Relaxed surfaces of ZrC (Fm-3m)

Miller indices refer to the conventional cell with roughly a = 4.7 Å. A slab's termination, or an adsorbate's site, needn't be the most stable one. Unless it was free, the lattice is the bulk crystal's, which may come from another functional.

A (100) slab with OH added as an adsorbate (C16HOZr16), relaxed in RPBE with the first 16 atoms held:
34
Lattice="6.6928 0 0 0 6.6928 0 0 0 22.0988" pbc="T T F"
Zr 0 0 6.345
Zr 3.346 0 6.345
C 1.673 1.673 6.26
C 5.02 1.673 6.26
Zr 0 3.346 6.345
Zr 3.346 3.346 6.345
C 1.673 5.02 6.26
C 5.02 5.02 6.26
C 0 0 8.607
C 3.346 0 8.607
Zr 1.673 1.673 8.634
Zr 5.02 1.673 8.634
C 0 3.346 8.607
C 3.346 3.346 8.607
Zr 1.673 5.02 8.634
Zr 5.02 5.02 8.634
C 1.671 1.676 10.932
Zr 0.016 0.016 10.987
Zr 3.332 0.015 10.986
C 5.019 1.673 11.008
Zr 0.018 3.329 10.988
Zr 3.331 3.33 10.987
C 1.673 5.02 11.008
C 5.019 5.02 10.973
Zr 5.019 1.673 13.271
C 3.368 3.371 13.311
C 6.668 3.371 13.315
Zr 1.673 5.02 13.271
Zr 5.019 5.02 13.254
C 3.361 6.678 13.313
C 6.668 6.67 13.31
Zr 1.673 1.673 13.591
O 1.65 1.697 15.585
H 1.269 2.078 16.383

A (100) slab with OH added as an adsorbate (C16HOZr16), relaxed in RPBE with the first 16 atoms held:
34
Lattice="6.6928 0 0 0 6.6928 0 0 0 22.0988" pbc="T T F"
Zr 0 0 6.345
Zr 3.346 0 6.345
C 1.673 1.673 6.26
C 5.02 1.673 6.26
Zr 0 3.346 6.345
Zr 3.346 3.346 6.345
C 1.673 5.02 6.26
C 5.02 5.02 6.26
C 0 0 8.607
C 3.346 0 8.607
Zr 1.673 1.673 8.634
Zr 5.02 1.673 8.634
C 0 3.346 8.607
C 3.346 3.346 8.607
Zr 1.673 5.02 8.634
Zr 5.02 5.02 8.634
Zr 0.021 0 10.973
Zr 3.323 0 10.967
C 1.672 1.671 11.002
C 5.019 1.692 10.973
Zr 0.013 3.346 10.987
Zr 3.334 3.346 10.984
C 1.672 5.022 11.002
C 5.019 5.001 10.973
C 3.468 0 13.21
C 6.545 0 13.222
Zr 5.014 1.665 13.231
Zr 5.014 5.028 13.231
C 0.041 3.346 13.35
C 3.302 3.346 13.344
Zr 1.68 1.633 13.399
Zr 1.68 5.06 13.399
O 1.655 0 15.066
H 0.747 0 15.418
